Relaxed structures from a DFT study of CH3OH adsorbed on Si-terminated tetragonal WSi2(112)

They can include metastable forms and reference structures, such as a clean host or a free molecule. Learned potentials proposed many of the starting structures, and made any amorphous part.

A slab (CH4OSi60W24), relaxed in rev-vdW-DF2 with the first 48 atoms held:
90
Lattice="12.8777 0 0 -3.2607 9.6582 0 0 0 25" pbc="T T F"
Si 3.079 3.092 6
Si 9.518 3.092 6
Si -0.154 6.311 6
Si 6.285 6.311 6
Si 3.051 9.531 6
Si 9.49 9.531 6
Si 5.51 2.3 6.67
Si 11.949 2.3 6.67
Si 2.276 5.519 6.67
Si 8.715 5.519 6.67
Si -0.957 8.739 6.67
Si 5.482 8.739 6.67
W 1.479 1.485 7.322
W 7.918 1.485 7.322
W 4.685 4.705 7.322
W 11.124 4.705 7.322
W 1.451 7.924 7.322
W 7.89 7.924 7.322
Si 3.887 0.671 7.973
Si 10.326 0.671 7.973
Si 0.654 3.89 7.973
Si 7.093 3.89 7.973
Si 3.86 7.109 7.973
Si 10.299 7.109 7.973
Si 3.085 3.098 8.643
Si 9.524 3.098 8.643
Si -0.148 6.317 8.643
Si 6.29 6.317 8.643
Si 3.057 9.537 8.643
Si 9.496 9.537 8.643
W 5.493 2.283 9.294
W 11.932 2.283 9.294
W 2.26 5.503 9.294
W 8.699 5.503 9.294
W -0.973 8.722 9.294
W 5.465 8.722 9.294
Si 1.462 1.468 9.946
Si 7.901 1.468 9.946
Si 4.668 4.688 9.946
Si 11.107 4.688 9.946
Si 1.435 7.907 9.946
Si 7.874 7.907 9.946
Si 3.893 0.676 10.616
Si 10.332 0.676 10.616
Si 0.66 3.896 10.616
Si 7.099 3.896 10.616
Si 3.866 7.115 10.616
Si 10.304 7.115 10.616
W 3.079 3.09 11.285
W 9.514 3.089 11.271
W -0.157 6.309 11.273
W 6.283 6.305 11.269
W 3.048 9.528 11.272
W 9.489 9.529 11.271
Si 2.261 5.532 11.844
Si 5.507 2.291 11.882
Si 11.936 2.297 11.879
Si 8.709 5.518 11.881
Si -0.962 8.736 11.884
Si 5.482 8.741 11.879
Si 4.694 4.676 12.721
Si 1.462 1.451 12.751
Si 7.905 1.451 12.759
Si 11.103 4.67 12.762
Si 1.435 7.891 12.773
Si 7.873 7.89 12.768
W 3.919 0.7 13.186
W 10.355 0.702 13.185
W 0.681 3.924 13.181
W 7.121 3.923 13.18
W 3.893 7.136 13.183
W 10.327 7.143 13.177
Si 3.08 3.025 13.894
Si 9.525 3.052 13.888
Si -0.155 6.264 13.882
Si 6.292 6.266 13.888
Si 3.059 9.477 13.888
Si 9.5 9.486 13.886
Si 2.568 5.358 14.333
Si -0.707 2.207 14.378
Si 5.73 2.199 14.388
Si 8.91 5.439 14.389
Si -0.754 8.645 14.398
Si 5.676 8.651 14.378
H 1.296 4.806 16.324
O 2.149 5.298 16.283
H 1.201 7.154 16.621
H 2.99 7.099 16.794
C 2.053 6.571 17.002
H 1.952 6.351 18.07

A slab (CH4OSi60W24), relaxed in rev-vdW-DF2 with the first 48 atoms held:
90
Lattice="12.8777 0 0 -3.2607 9.6582 0 0 0 25" pbc="T T F"
Si 3.079 3.092 6
Si 9.518 3.092 6
Si -0.154 6.311 6
Si 6.285 6.311 6
Si 3.051 9.531 6
Si 9.49 9.531 6
Si 5.51 2.3 6.67
Si 11.949 2.3 6.67
Si 2.276 5.519 6.67
Si 8.715 5.519 6.67
Si -0.957 8.739 6.67
Si 5.482 8.739 6.67
W 1.479 1.485 7.322
W 7.918 1.485 7.322
W 4.685 4.705 7.322
W 11.124 4.705 7.322
W 1.451 7.924 7.322
W 7.89 7.924 7.322
Si 3.887 0.671 7.973
Si 10.326 0.671 7.973
Si 0.654 3.89 7.973
Si 7.093 3.89 7.973
Si 3.86 7.109 7.973
Si 10.299 7.109 7.973
Si 3.085 3.098 8.643
Si 9.524 3.098 8.643
Si -0.148 6.317 8.643
Si 6.29 6.317 8.643
Si 3.057 9.537 8.643
Si 9.496 9.537 8.643
W 5.493 2.283 9.294
W 11.932 2.283 9.294
W 2.26 5.503 9.294
W 8.699 5.503 9.294
W -0.973 8.722 9.294
W 5.465 8.722 9.294
Si 1.462 1.468 9.946
Si 7.901 1.468 9.946
Si 4.668 4.688 9.946
Si 11.107 4.688 9.946
Si 1.435 7.907 9.946
Si 7.874 7.907 9.946
Si 3.893 0.676 10.616
Si 10.332 0.676 10.616
Si 0.66 3.896 10.616
Si 7.099 3.896 10.616
Si 3.866 7.115 10.616
Si 10.304 7.115 10.616
W 3.075 3.09 11.273
W 9.516 3.09 11.271
W -0.154 6.31 11.285
W 6.281 6.308 11.271
W 3.05 9.524 11.269
W 9.488 9.528 11.273
Si -0.972 8.751 11.845
Si 5.509 2.302 11.879
Si 11.944 2.297 11.883
Si 2.274 5.51 11.882
Si 8.703 5.517 11.879
Si 5.476 8.737 11.881
Si 1.461 7.895 12.722
Si 1.462 1.452 12.772
Si 7.9 1.451 12.767
Si 4.672 4.67 12.759
Si 11.107 4.67 12.751
Si 7.87 7.889 12.762
W 3.92 0.698 13.184
W 10.355 0.704 13.178
W 0.686 3.92 13.186
W 7.122 3.922 13.185
W 3.887 7.142 13.18
W 10.325 7.143 13.18
Si 3.086 3.038 13.888
Si 9.528 3.046 13.886
Si -0.153 6.245 13.893
Si 6.292 6.271 13.888
Si 3.058 9.485 13.889
Si 9.489 9.482 13.881
Si -0.667 8.578 14.335
Si -0.725 2.205 14.397
Si 5.704 2.212 14.378
Si 2.497 5.418 14.388
Si 8.939 5.425 14.378
Si 5.677 8.657 14.389
H -1.921 7.962 16.313
O -1.089 8.489 16.282
H 1.129 0.631 16.643
H 2.919 0.67 16.802
C 2.013 0.091 17.012
H -1.329 9.517 18.08

A slab (CH4OSi60W24), relaxed in rev-vdW-DF2 with the first 48 atoms held:
90
Lattice="12.8777 0 0 -3.2607 9.6582 0 0 0 25" pbc="T T F"
Si 3.079 3.092 6
Si 9.518 3.092 6
Si -0.154 6.311 6
Si 6.285 6.311 6
Si 3.051 9.531 6
Si 9.49 9.531 6
Si 5.51 2.3 6.67
Si 11.949 2.3 6.67
Si 2.276 5.519 6.67
Si 8.715 5.519 6.67
Si -0.957 8.739 6.67
Si 5.482 8.739 6.67
W 1.479 1.485 7.322
W 7.918 1.485 7.322
W 4.685 4.705 7.322
W 11.124 4.705 7.322
W 1.451 7.924 7.322
W 7.89 7.924 7.322
Si 3.887 0.671 7.973
Si 10.326 0.671 7.973
Si 0.654 3.89 7.973
Si 7.093 3.89 7.973
Si 3.86 7.109 7.973
Si 10.299 7.109 7.973
Si 3.085 3.098 8.643
Si 9.524 3.098 8.643
Si -0.148 6.317 8.643
Si 6.29 6.317 8.643
Si 3.057 9.537 8.643
Si 9.496 9.537 8.643
W 5.493 2.283 9.294
W 11.932 2.283 9.294
W 2.26 5.503 9.294
W 8.699 5.503 9.294
W -0.973 8.722 9.294
W 5.465 8.722 9.294
Si 1.462 1.468 9.946
Si 7.901 1.468 9.946
Si 4.668 4.688 9.946
Si 11.107 4.688 9.946
Si 1.435 7.907 9.946
Si 7.874 7.907 9.946
Si 3.893 0.676 10.616
Si 10.332 0.676 10.616
Si 0.66 3.896 10.616
Si 7.099 3.896 10.616
Si 3.866 7.115 10.616
Si 10.304 7.115 10.616
W 3.079 3.09 11.285
W 9.514 3.089 11.271
W -0.157 6.309 11.273
W 6.283 6.305 11.269
W 3.048 9.528 11.273
W 9.489 9.529 11.271
Si 2.261 5.532 11.844
Si 5.507 2.291 11.882
Si 11.936 2.297 11.879
Si 8.709 5.518 11.881
Si -0.962 8.736 11.883
Si 5.482 8.741 11.879
Si 4.694 4.676 12.722
Si 1.463 1.451 12.751
Si 7.905 1.451 12.759
Si 11.104 4.67 12.761
Si 1.434 7.891 12.771
Si 7.873 7.889 12.768
W 3.919 0.701 13.186
W 10.355 0.702 13.185
W 0.681 3.924 13.181
W 7.121 3.923 13.18
W 3.892 7.136 13.183
W 10.328 7.143 13.177
Si 3.081 3.026 13.894
Si 9.525 3.052 13.888
Si -0.155 6.263 13.882
Si 6.292 6.266 13.888
Si 3.059 9.477 13.888
Si 9.501 9.486 13.886
Si 2.567 5.358 14.333
Si -0.706 2.206 14.378
Si 5.73 2.199 14.388
Si 8.911 5.438 14.389
Si -0.754 8.645 14.398
Si 5.676 8.651 14.378
H 1.303 4.782 16.318
O 2.146 5.291 16.281
H 1.149 7.121 16.622
H 2.939 7.115 16.784
C 2.018 6.562 16.998
H 1.929 6.341 18.067

A slab (CH4OSi60W24), relaxed in rev-vdW-DF2 with the first 48 atoms held:
90
Lattice="12.8777 0 0 -3.2607 9.6582 0 0 0 25" pbc="T T F"
Si 3.079 3.092 6
Si 9.518 3.092 6
Si -0.154 6.311 6
Si 6.285 6.311 6
Si 3.051 9.531 6
Si 9.49 9.531 6
Si 5.51 2.3 6.67
Si 11.949 2.3 6.67
Si 2.276 5.519 6.67
Si 8.715 5.519 6.67
Si -0.957 8.739 6.67
Si 5.482 8.739 6.67
W 1.479 1.485 7.322
W 7.918 1.485 7.322
W 4.685 4.705 7.322
W 11.124 4.705 7.322
W 1.451 7.924 7.322
W 7.89 7.924 7.322
Si 3.887 0.671 7.973
Si 10.326 0.671 7.973
Si 0.654 3.89 7.973
Si 7.093 3.89 7.973
Si 3.86 7.109 7.973
Si 10.299 7.109 7.973
Si 3.085 3.098 8.643
Si 9.524 3.098 8.643
Si -0.148 6.317 8.643
Si 6.29 6.317 8.643
Si 3.057 9.537 8.643
Si 9.496 9.537 8.643
W 5.493 2.283 9.294
W 11.932 2.283 9.294
W 2.26 5.503 9.294
W 8.699 5.503 9.294
W -0.973 8.722 9.294
W 5.465 8.722 9.294
Si 1.462 1.468 9.946
Si 7.901 1.468 9.946
Si 4.668 4.688 9.946
Si 11.107 4.688 9.946
Si 1.435 7.907 9.946
Si 7.874 7.907 9.946
Si 3.893 0.676 10.616
Si 10.332 0.676 10.616
Si 0.66 3.896 10.616
Si 7.099 3.896 10.616
Si 3.866 7.115 10.616
Si 10.304 7.115 10.616
W 3.077 3.09 11.272
W 9.516 3.088 11.273
W -0.155 6.309 11.27
W 6.283 6.311 11.284
W 3.048 9.529 11.271
W 9.484 9.53 11.268
Si 8.73 5.504 11.842
Si 5.506 2.289 11.88
Si 11.946 2.296 11.883
Si 2.271 5.514 11.882
Si -0.955 8.74 11.879
Si 5.474 8.736 11.882
Si 7.861 7.931 12.726
Si 1.446 1.468 12.769
Si 7.882 1.468 12.765
Si 4.65 4.687 12.754
Si 11.094 4.686 12.784
Si 1.418 7.907 12.765
W 3.918 0.7 13.185
W 10.359 0.695 13.178
W 0.684 3.921 13.181
W 7.127 3.916 13.18
W 3.893 7.14 13.182
W 10.326 7.144 13.183
Si 3.039 3.1 13.887
Si 9.484 3.091 13.882
Si -0.196 6.314 13.883
Si 6.226 6.311 13.892
Si 3.014 9.54 13.886
Si 9.456 9.536 13.884
Si 8.571 5.788 14.331
Si 11.901 2.444 14.4
Si 5.432 2.504 14.383
Si 2.206 5.701 14.395
Si -1.016 8.898 14.382
Si 5.405 8.928 14.392
H 8.001 4.535 16.326
O 8.504 5.381 16.28
H 10.346 4.407 16.622
H 10.318 6.197 16.785
C 9.777 5.269 16.998
H 9.556 5.177 18.068

A slab (CH4OSi60W24), relaxed in rev-vdW-DF2 with the first 48 atoms held:
90
Lattice="12.8777 0 0 -3.2607 9.6582 0 0 0 25" pbc="T T F"
Si 3.079 3.092 6
Si 9.518 3.092 6
Si -0.154 6.311 6
Si 6.285 6.311 6
Si 3.051 9.531 6
Si 9.49 9.531 6
Si 5.51 2.3 6.67
Si 11.949 2.3 6.67
Si 2.276 5.519 6.67
Si 8.715 5.519 6.67
Si -0.957 8.739 6.67
Si 5.482 8.739 6.67
W 1.479 1.485 7.322
W 7.918 1.485 7.322
W 4.685 4.705 7.322
W 11.124 4.705 7.322
W 1.451 7.924 7.322
W 7.89 7.924 7.322
Si 3.887 0.671 7.973
Si 10.326 0.671 7.973
Si 0.654 3.89 7.973
Si 7.093 3.89 7.973
Si 3.86 7.109 7.973
Si 10.299 7.109 7.973
Si 3.085 3.098 8.643
Si 9.524 3.098 8.643
Si -0.148 6.317 8.643
Si 6.29 6.317 8.643
Si 3.057 9.537 8.643
Si 9.496 9.537 8.643
W 5.493 2.283 9.294
W 11.932 2.283 9.294
W 2.26 5.503 9.294
W 8.699 5.503 9.294
W -0.973 8.722 9.294
W 5.465 8.722 9.294
Si 1.462 1.468 9.946
Si 7.901 1.468 9.946
Si 4.668 4.688 9.946
Si 11.107 4.688 9.946
Si 1.435 7.907 9.946
Si 7.874 7.907 9.946
Si 3.893 0.676 10.616
Si 10.332 0.676 10.616
Si 0.66 3.896 10.616
Si 7.099 3.896 10.616
Si 3.866 7.115 10.616
Si 10.304 7.115 10.616
W 3.078 3.09 11.268
W 9.515 3.09 11.27
W -0.156 6.31 11.267
W 6.282 6.31 11.27
W 3.05 9.528 11.267
W 9.49 9.529 11.268
Si 5.501 2.295 11.874
Si 11.944 2.299 11.881
Si 2.27 5.521 11.88
Si 8.711 5.52 11.88
Si -0.958 8.737 11.888
Si 5.474 8.735 11.885
Si 7.899 1.448 12.756
Si 1.463 1.455 12.766
Si 4.674 4.675 12.76
Si 11.108 4.678 12.772
Si 1.441 7.9 12.759
Si 7.873 7.899 12.773
W 3.919 0.703 13.177
W 10.352 0.704 13.178
W 0.685 3.923 13.177
W 7.123 3.924 13.176
W 3.89 7.142 13.174
W 10.329 7.143 13.177
Si 3.092 3.045 13.881
Si 9.52 3.058 13.882
Si -0.14 6.279 13.881
Si 6.291 6.287 13.885
Si 9.499 9.499 13.881
Si 3.039 9.461 13.961
Si 5.742 2.19 14.355
Si 12.11 2.243 14.389
Si 2.494 5.411 14.382
Si 8.88 5.463 14.387
Si -0.787 8.659 14.408
Si 5.615 8.705 14.395
H 1.355 9.174 16.05
O 2.322 9.215 16.228
H 2.38 7.181 16.769
C 2.702 8.168 17.138
H 3.798 8.185 17.197
H 2.277 8.361 18.134
